Relaxed crystal structures

Li4HfO4 (Cmcm), relaxed in HSE06:
{"group": "Cmcm", "cell": {"a": 8.136, "b": 7.349, "c": 6.356}, "sites": [["Li", "8e", 0.157, 0, 0], ["Li", "8g", 0.1414, 0.2571, 0.25], ["Hf", "4c", 0, 0.6539, 0.25], ["O", "8f", 0, 0.2028, 0.009], ["O", "8g", 0.2078, 0.518, 0.25]]}

Li4SiO4 (Cmcm), relaxed in HSE06:
{"group": "Cmcm", "cell": {"a": 7.532, "b": 7.262, "c": 5.872}, "sites": [["Li", "8e", 0.1641, 0, 0], ["Li", "8g", 0.1484, 0.2777, 0.25], ["Si", "4c", 0, 0.6654, 0.25], ["O", "8f", 0, 0.2057, -0.0188], ["O", "8g", 0.1842, 0.5462, 0.25]]}

Li4SiO4 (P-421c), relaxed in HSE06:
{"group": "P-42_1c", "cell": {"a": 6.113, "c": 4.724}, "sites": [["Li", "8e", 0.336, 0.238, -0.0055], ["Si", "2a", 0, 0, 0], ["O", "8e", 0.0427, 0.2143, 0.1984]]}

Li4SiO4 (P-43m), relaxed in HSE06:
{"group": "P-43m", "cell": {"a": 4.239}, "sites": [["Li", "3c", 0, 0.5, 0.5], ["Li", "1b", 0.5, 0.5, 0.5], ["Si", "1a", 0, 0, 0], ["O", "4e", 0.2269, 0.2269, 0.2269]]}

Li4SiO4 (R3m), relaxed in HSE06:
{"group": "R3m", "cell": {"a": 6.018, "c": 7.607}, "sites": [["Li", "9b", 0.1423, -0.1423, 0.325], ["Li", "3a", 0, 0, 0.6464], ["Si", "3a", 0, 0, -0.0151], ["O", "3a", 0, 0, 0.1966], ["O", "9b", -0.1504, 0.1504, -0.0896]]}

Li4SiO4 (P-43n), relaxed in HSE06:
{"group": "P-43n", "cell": {"a": 8.611}, "sites": [["Li", "8e", 0.1819, 0.1819, 0.1819], ["Li", "24i", 0.4409, 0.1736, 0.3434], ["Si", "2a", 0, 0, 0], ["Si", "6d", 0.25, 0, 0.5], ["O", "8e", 0.8905, 0.8905, 0.8905], ["O", "24i", 0.3521, 0.1056, 0.6198]]}

Li4SiO4 (I41/amd), relaxed in HSE06:
{"group": "I4_1/amd", "origin": 2, "cell": {"a": 6.136, "c": 9.149}, "sites": [["Li", "16g", 0.2805, 0.5305, 0.875], ["Si", "4a", 0, 0.75, 0.125], ["O", "16h", 0, 0.0267, 0.7757]]}

Li4SiO4 (P42/nmc), relaxed in HSE06:
{"group": "P4_2/nmc", "origin": 1, "cell": {"a": 6.26, "c": 4.681}, "sites": [["Li", "8f", 0.2842, 0.2842, 0], ["Si", "2a", 0, 0, 0], ["O", "8g", 0, 0.2133, 0.1999]]}

Na4SiO4 (P-43n), relaxed in HSE06:
{"group": "P-43n", "cell": {"a": 9.573}, "sites": [["Na", "8e", 0.1662, 0.1662, 0.1662], ["Na", "24i", 0.4293, 0.1616, 0.3556], ["Si", "2a", 0, 0, 0], ["Si", "6d", 0.25, 0, 0.5], ["O", "8e", 0.9011, 0.9011, 0.9011], ["O", "24i", 0.344, 0.0944, 0.608]]}

Li4SiO4 (P-43n), relaxed in PBE0:
{"group": "P-43n", "cell": {"a": 8.611}, "sites": [["Li", "8e", 0.1815, 0.1815, 0.1815], ["Li", "24i", 0.4406, 0.1732, 0.3435], ["Si", "2a", 0, 0, 0], ["Si", "6d", 0.25, 0, 0.5], ["O", "8e", 0.8906, 0.8906, 0.8906], ["O", "24i", 0.3521, 0.1056, 0.6197]]}
